Relaxed structures: P4/nmm WO3(001) on Pnna GeAsSe(001)

2 cells of WO3(001) on 1 of GeAsSe(001), with [100] along [100]; the film is strained by −3.9% and −4.0% in the plane and +3.5% along its normal. The learned potential PET-MAD placed the film on the substrate, for up to three pairs of terminations. DFT then relaxed up to 6 Å on each side of the interface, with the rest of the substrate held and the rest of the film rigid, and the same atoms of each slab alone.

The interface (16 As, 16 Ge, 72 O, 16 Se and 24 W atoms), relaxed in r2SCAN+rVV10:
144
Lattice="5.0911 0 0 0 10.1889 0 0 0 61.44" pbc="T T F"
Se 4.739 1.583 6.835
Se 2.9 8.609 6.832
As 2.148 4.232 7.11
As 0.402 5.965 7.109
Ge 3.823 0 8.317
Ge 1.03 2.556 8.509
Ge 1.521 7.64 8.51
Ge 3.821 5.096 8.713
As 2.145 0.879 9.909
As 0.406 9.315 9.915
Se 4.718 3.491 10.188
Se 2.925 6.698 10.188
Se 2.181 3.502 12.812
Se 0.365 6.687 12.812
As 4.691 0.873 13.047
As 2.945 9.316 13.047
Ge 1.273 5.094 14.297
Ge 3.595 2.547 14.473
Ge 4.041 7.642 14.473
Ge 1.273 0 14.648
As 4.691 4.222 15.899
As 2.945 5.967 15.899
Se 2.181 1.592 16.134
Se 0.365 8.597 16.134
Se 4.726 1.592 18.733
Se 2.91 8.597 18.733
As 2.146 4.222 18.968
As 0.4 5.967 18.968
Ge 3.818 0 20.219
Ge 1.05 2.547 20.395
Ge 1.496 7.642 20.395
Ge 3.818 5.094 20.57
As 2.146 0.873 21.821
As 0.4 9.316 21.821
Se 4.726 3.502 22.056
Se 2.91 6.687 22.056
Se 2.193 3.461 24.707
Se 0.368 6.667 24.651
As 2.944 9.316 24.903
As 4.695 0.859 24.964
Ge 1.258 5.075 26.15
Ge 4.028 7.621 26.302
Ge 3.578 2.518 26.4
Ge 1.285 10.137 26.538
As 2.936 5.974 27.737
As 4.686 4.231 27.768
Se 2.15 1.538 28.035
Se 0.349 8.526 27.976
O 2.576 3.85 29.89
O 2.668 8.928 29.863
W 2.632 3.84 31.585
W 2.637 8.935 31.552
O 3.647 0.322 31.902
O 1.62 2.262 31.924
O 4.212 2.816 31.876
O 1.065 4.856 31.949
O 3.663 5.415 31.883
O 1.607 7.359 31.88
O 4.203 7.916 31.91
O 1.055 9.956 31.871
W 0.088 1.288 32.383
W 0.09 6.392 32.395
O 2.65 3.839 33.955
O 2.627 8.933 33.953
O 0.082 1.286 34.103
O 0.083 6.402 34.114
W 2.637 3.84 35.691
W 2.635 8.934 35.687
O 3.645 0.281 36.054
O 1.622 2.308 36.055
O 4.169 2.828 36.052
O 1.099 4.852 36.051
O 3.645 5.375 36.054
O 1.622 7.402 36.055
O 4.169 7.922 36.052
O 1.099 9.946 36.051
W 0.089 1.291 36.405
W 0.089 6.386 36.405
O 2.635 3.839 38.024
O 2.635 8.934 38.024
O 0.087 1.291 38.14
O 0.087 6.385 38.14
W 2.635 3.84 39.759
W 2.635 8.934 39.759
O 3.645 0.281 40.112
O 1.622 2.308 40.113
O 4.169 2.828 40.111
O 1.099 4.852 40.109
O 3.645 5.375 40.112
O 1.622 7.402 40.113
O 4.169 7.922 40.111
O 1.099 9.946 40.109
W 0.089 1.291 40.463
W 0.089 6.386 40.463
O 2.635 3.839 42.082
O 2.635 8.934 42.082
O 0.087 1.291 42.198
O 0.087 6.385 42.198
W 2.635 3.84 43.817
W 2.635 8.934 43.817
O 3.645 0.281 44.17
O 1.622 2.308 44.172
O 4.169 2.828 44.169
O 1.099 4.852 44.167
O 3.645 5.375 44.17
O 1.622 7.402 44.172
O 4.169 7.922 44.169
O 1.099 9.946 44.167
W 0.089 1.291 44.521
W 0.089 6.386 44.521
O 2.635 3.839 46.141
O 2.635 8.934 46.141
O 0.087 1.291 46.256
O 0.087 6.385 46.256
W 2.635 3.84 47.875
W 2.635 8.934 47.875
O 3.645 0.281 48.228
O 1.622 2.308 48.23
O 4.169 2.828 48.227
O 1.099 4.852 48.225
O 3.645 5.375 48.228
O 1.622 7.402 48.23
O 4.169 7.922 48.227
O 1.099 9.946 48.225
W 0.089 1.291 48.579
W 0.089 6.386 48.579
O 0.089 1.294 50.31
O 2.637 3.838 50.282
O 0.089 6.388 50.31
O 2.637 8.933 50.282
W 2.639 3.839 51.992
W 2.639 8.933 51.992
O 3.63 0.259 52.472
O 1.644 2.327 52.477
O 4.15 2.846 52.475
O 1.126 4.833 52.476
O 3.63 5.354 52.472
O 1.644 7.422 52.477
O 4.15 7.941 52.475
O 1.126 9.927 52.476
W 0.093 1.291 52.835
W 0.093 6.385 52.835
O 0.089 1.295 54.519
O 0.089 6.389 54.519

The strained slab of P4/nmm WO3(001) alone (72 O and 24 W atoms), relaxed in r2SCAN+rVV10:
96
Lattice="5.0911 0 0 0 10.1889 0 0 0 38.4" pbc="T T F"
O 2.638 3.838 6.921
O 2.638 8.933 6.921
W 2.641 3.839 8.605
W 2.641 8.933 8.605
O 3.664 0.315 8.956
O 1.618 2.267 8.96
O 4.211 2.814 8.957
O 1.07 4.862 8.961
O 3.664 5.41 8.956
O 1.618 7.361 8.96
O 4.211 7.909 8.957
O 1.07 9.956 8.961
W 0.095 1.292 9.448
W 0.095 6.386 9.448
O 2.641 3.838 11.02
O 2.642 8.932 11.02
O 0.094 1.292 11.169
O 0.094 6.387 11.169
W 2.641 3.838 12.75
W 2.641 8.933 12.75
O 3.65 0.28 13.118
O 1.627 2.307 13.12
O 4.175 2.827 13.117
O 1.105 4.851 13.116
O 3.65 5.375 13.118
O 1.627 7.401 13.12
O 4.175 7.921 13.117
O 1.105 9.945 13.116
W 0.094 1.29 13.47
W 0.094 6.385 13.47
O 2.641 3.838 15.089
O 2.641 8.933 15.089
O 0.093 1.29 15.205
O 0.093 6.384 15.205
W 2.641 3.839 16.823
W 2.641 8.933 16.823
O 3.65 0.28 17.176
O 1.627 2.307 17.178
O 4.175 2.827 17.175
O 1.105 4.851 17.174
O 3.65 5.375 17.176
O 1.627 7.401 17.178
O 4.175 7.921 17.175
O 1.105 9.945 17.174
W 0.094 1.29 17.528
W 0.094 6.385 17.528
O 2.641 3.838 19.147
O 2.641 8.933 19.147
O 0.093 1.29 19.263
O 0.093 6.384 19.263
W 2.641 3.839 20.881
W 2.641 8.933 20.881
O 3.65 0.28 21.235
O 1.627 2.307 21.236
O 4.175 2.827 21.233
O 1.105 4.851 21.232
O 3.65 5.375 21.235
O 1.627 7.401 21.236
O 4.175 7.921 21.233
O 1.105 9.945 21.232
W 0.094 1.29 21.586
W 0.094 6.385 21.586
O 2.641 3.838 23.205
O 2.641 8.933 23.205
O 0.093 1.29 23.321
O 0.093 6.384 23.321
W 2.641 3.839 24.94
W 2.641 8.933 24.94
O 3.65 0.28 25.293
O 1.627 2.307 25.294
O 4.175 2.827 25.291
O 1.105 4.851 25.29
O 3.65 5.375 25.293
O 1.627 7.401 25.294
O 4.175 7.921 25.291
O 1.105 9.945 25.29
W 0.094 1.29 25.644
W 0.094 6.385 25.644
O 2.643 3.837 27.346
O 2.643 8.932 27.346
O 0.094 1.293 27.375
O 0.094 6.387 27.375
W 2.644 3.838 29.056
W 2.644 8.932 29.056
O 3.635 0.258 29.537
O 1.65 2.326 29.542
O 4.155 2.845 29.54
O 1.131 4.832 29.541
O 3.635 5.353 29.537
O 1.65 7.421 29.542
O 4.155 7.939 29.54
O 1.131 9.926 29.541
W 0.099 1.29 29.9
W 0.099 6.384 29.9
O 0.095 1.294 31.584
O 0.095 6.388 31.584
